Relaxed crystal structures

ZrGeTe (P4/nmm), relaxed in r2SCAN+rVV10:
{"group": "P4/nmm", "origin": 2, "cell": {"a": 3.775, "c": 9.525}, "sites": [["Zr", "2c", 0.25, 0.25, 0.226], ["Te", "2c", 0.25, 0.25, 0.6415], ["Ge", "2a", 0.75, 0.25, 0]]}

ThGeTe (P4/nmm), relaxed in r2SCAN+rVV10:
{"group": "P4/nmm", "origin": 2, "cell": {"a": 4.207, "c": 9.272}, "sites": [["Th", "2c", 0.25, 0.25, 0.2503], ["Te", "2c", 0.25, 0.25, 0.6238], ["Ge", "2a", 0.75, 0.25, 0]]}

GaNbTe (P4/nmm), relaxed in r2SCAN+rVV10:
{"group": "P4/nmm", "origin": 2, "cell": {"a": 3.73, "c": 8.406}, "sites": [["Nb", "2c", 0.25, 0.25, 0.2495], ["Te", "2c", 0.25, 0.25, 0.6244], ["Ga", "2a", 0.75, 0.25, 0]]}

AlHfTe (P4/nmm), relaxed in r2SCAN+rVV10:
{"group": "P4/nmm", "origin": 2, "cell": {"a": 3.849, "c": 8.769}, "sites": [["Hf", "2c", 0.25, 0.25, 0.2573], ["Te", "2c", 0.25, 0.25, 0.6255], ["Al", "2a", 0.75, 0.25, 0]]}

TiGeTe (P4/nmm), relaxed in r2SCAN+rVV10:
{"group": "P4/nmm", "origin": 2, "cell": {"a": 3.629, "c": 9.552}, "sites": [["Ti", "2c", 0.25, 0.25, 0.2128], ["Te", "2c", 0.25, 0.25, 0.6572], ["Ge", "2a", 0.75, 0.25, 0]]}

TiSnTe (P4/nmm), relaxed in r2SCAN+rVV10:
{"group": "P4/nmm", "origin": 2, "cell": {"a": 3.999, "c": 8.356}, "sites": [["Ti", "2c", 0.25, 0.25, 0.2648], ["Te", "2c", 0.25, 0.25, 0.6195], ["Sn", "2a", 0.75, 0.25, 0]]}
